Tetragonal Sr2InO3H from first principles

This crystal was modelled from Sr2AlO3H (I4mm; itself a constructed crystal) by replacing Al by In.

r2SCAN: meta-GGA DFT (our DFT code), gave the structure
HSE06: hybrid DFT (our DFT code), at the r2SCAN geometry
PBEsol: plane-wave DFT (our DFT code), relaxed for itself

Computing times, on virtual CPUs of a shared AMD EPYC server
Method | k-points | One run
r2SCAN (our DFT code) | 7×7×7 | 41 s on 1 CPU
PBEsol (our DFT code) | 7×7×7 | 29 s on 1 CPU
r2SCAN+D3(BJ) (our DFT code) | 7×7×7 | 90 s on 1 CPU
TASK (VASP) | 7×7×7 | not given
DD-r2SCANH (VASP) | 4×4×4 | not given
HSE06 (our DFT code) | 4×4×4 | 54 s on 1 CPU
RPA@r2SCAN (VASP) | n/a | not given
HSE06+BSE (VASP) | 6×6×6 | not given
One run is the wall time to compute the 7-atom cell from scratch, at fixed geometry with those k-points, plus any analysis of its bands, orbitals and charges, which differs between methods. One run of DD-r2SCANH (VASP) leaves out the run for its permittivity. The time of a method with +BSE in its name includes its semilocal bands and screening, but not the run whose gap it borrows. The RPA's time for a cell covers about twenty starts of its program, on the primitive cell and several k-meshes, which count as one run.

A machine-learned potential finds that this structure, once disturbed, distorts and gains at least 26 meV per atom.

The crystal is tetragonal (I4mm). Its primitive cell in fractional coordinates:
a, b, c = 4.16, 4.16, 6.982 Å; α, β, γ = 107.33°, 107.33°, 90°
H 0.1931 0.1931 0.3861
O 0.5388 0.5388 0.0776
O 0.8538 0.3538 0.7076
O 0.3538 0.8538 0.7076
In 0.3707 0.3707 0.7415
Sr 0.9979 0.9979 0.9958
Sr 0.7268 0.7268 0.4536

In has 1 H at 2.25 and 5 O at 2.09 to 2.13 Å.

Property | r2SCAN | HSE06 | PBEsol
Band gap (eV) | 3.18 | 3.98 | 2.61
Formation energy (eV/atom) | −2.066 | n/a | −1.897
Volume per atom (Å³) | 15.66 | n/a | 15.46
Harmonic-mean electron mass (m_e) | 0.511 | n/a | 0.528
Harmonic-mean hole mass (m_e) | 0.71 | n/a | 0.69
Long-wavelength refractive index | 1.94 | n/a | 2.05

In r2SCAN the gap is indirect; the valence edge is mainly O p. The hybrid DD-r2SCANH in the program VASP disagrees on the band gap, giving 5.21 eV. Excitons were added by the Bethe-Salpeter equation (HSE06+BSE, in VASP), on PBEsol bands moved rigidly to the gap of HSE06. The equation's k-mesh and limited bands can put its refractive index 5% off, or 10% near the absorption edge. HSE06's gap is often 1 to 3 eV too narrow in a wide-gap crystal, and about 1 eV in a thin film, which puts the excitons too low by as much, and an index up to 15% too high. In HSE06+BSE, the mean refractive index at 589 nm is 2.15. The cohesive energies that follow leave out zero-point motion and spin-orbit coupling. Auxiliary-field quantum Monte Carlo (AFQMC, in our DFT code with VASP) gives a cohesive energy of 4.42 ± 0.10 eV/atom at the r2SCAN geometry, while PBEsol gives 4.58, r2SCAN gives 4.46, Hartree-Fock gives 2.78 and the RPA on Hartree-Fock's orbitals gives 4.09.

At 0 K, r2SCAN finds it unstable, with imaginary vibration at the zone centre (down to 53i cm⁻¹). The RPA's numerical error is about 5 meV per atom in a crystal with a clear gap and 15 in one without, or at times three times that, so it doesn't resolve smaller differences. In RPA@r2SCAN (VASP), at the r2SCAN geometry, this crystal's formation energy from the elements is −2.079 eV/atom.